Relaxed crystal structures

MnPd15Au4 (P4/mmm), relaxed in r2SCAN:
{"group": "P4/mmm", "cell": {"a": 3.944, "c": 19.822}, "sites": [["Mn", "1a", 0, 0, 0], ["Pd", "1c", 0.5, 0.5, 0], ["Pd", "2e", 0, 0.5, 0.5], ["Pd", "2h", 0.5, 0.5, 0.1969], ["Pd", "2h", 0.5, 0.5, 0.3997], ["Pd", "4i", 0, 0.5, 0.096], ["Pd", "4i", 0, 0.5, 0.2985], ["Au", "2g", 0, 0, 0.1978], ["Au", "2g", 0, 0, 0.399]]}

FePd15Cu4 (P4/mmm), relaxed in r2SCAN:
{"group": "P4/mmm", "cell": {"a": 3.852, "c": 19.124}, "sites": [["Fe", "1a", 0, 0, 0], ["Pd", "1c", 0.5, 0.5, 0], ["Pd", "2e", 0, 0.5, 0.5], ["Pd", "2h", 0.5, 0.5, 0.2003], ["Pd", "2h", 0.5, 0.5, 0.4006], ["Pd", "4i", 0, 0.5, 0.0997], ["Pd", "4i", 0, 0.5, 0.3007], ["Cu", "2g", 0, 0, 0.201], ["Cu", "2g", 0, 0, 0.4001]]}

MnPd19 (P4/mmm), relaxed in r2SCAN:
{"group": "P4/mmm", "cell": {"a": 3.906, "c": 19.598}, "sites": [["Mn", "1a", 0, 0, 0], ["Pd", "1c", 0.5, 0.5, 0], ["Pd", "2e", 0, 0.5, 0.5], ["Pd", "2h", 0.5, 0.5, 0.199], ["Pd", "2h", 0.5, 0.5, 0.4001], ["Pd", "4i", 0, 0.5, 0.0986], ["Pd", "4i", 0, 0.5, 0.2999], ["Pd", "2g", 0, 0, 0.2005], ["Pd", "2g", 0, 0, 0.3996]]}

Ni15Zn4Sb (P4/mmm), relaxed in r2SCAN:
{"group": "P4/mmm", "cell": {"a": 3.586, "c": 17.628}, "sites": [["Ni", "1a", 0, 0, 0], ["Ni", "2e", 0, 0.5, 0.5], ["Ni", "2g", 0, 0, 0.2051], ["Ni", "2g", 0, 0, 0.402], ["Ni", "4i", 0, 0.5, 0.1074], ["Ni", "4i", 0, 0.5, 0.3039], ["Zn", "2h", 0.5, 0.5, 0.2064], ["Zn", "2h", 0.5, 0.5, 0.4019], ["Sb", "1c", 0.5, 0.5, 0]]}

MnNi15Ge4 (P4/mmm), relaxed in r2SCAN:
{"group": "P4/mmm", "cell": {"a": 3.54, "c": 17.682}, "sites": [["Mn", "1a", 0, 0, 0], ["Ni", "1c", 0.5, 0.5, 0], ["Ni", "2e", 0, 0.5, 0.5], ["Ni", "2h", 0.5, 0.5, 0.2017], ["Ni", "2h", 0.5, 0.5, 0.4004], ["Ni", "4i", 0, 0.5, 0.1008], ["Ni", "4i", 0, 0.5, 0.3003], ["Ge", "2g", 0, 0, 0.1994], ["Ge", "2g", 0, 0, 0.4003]]}
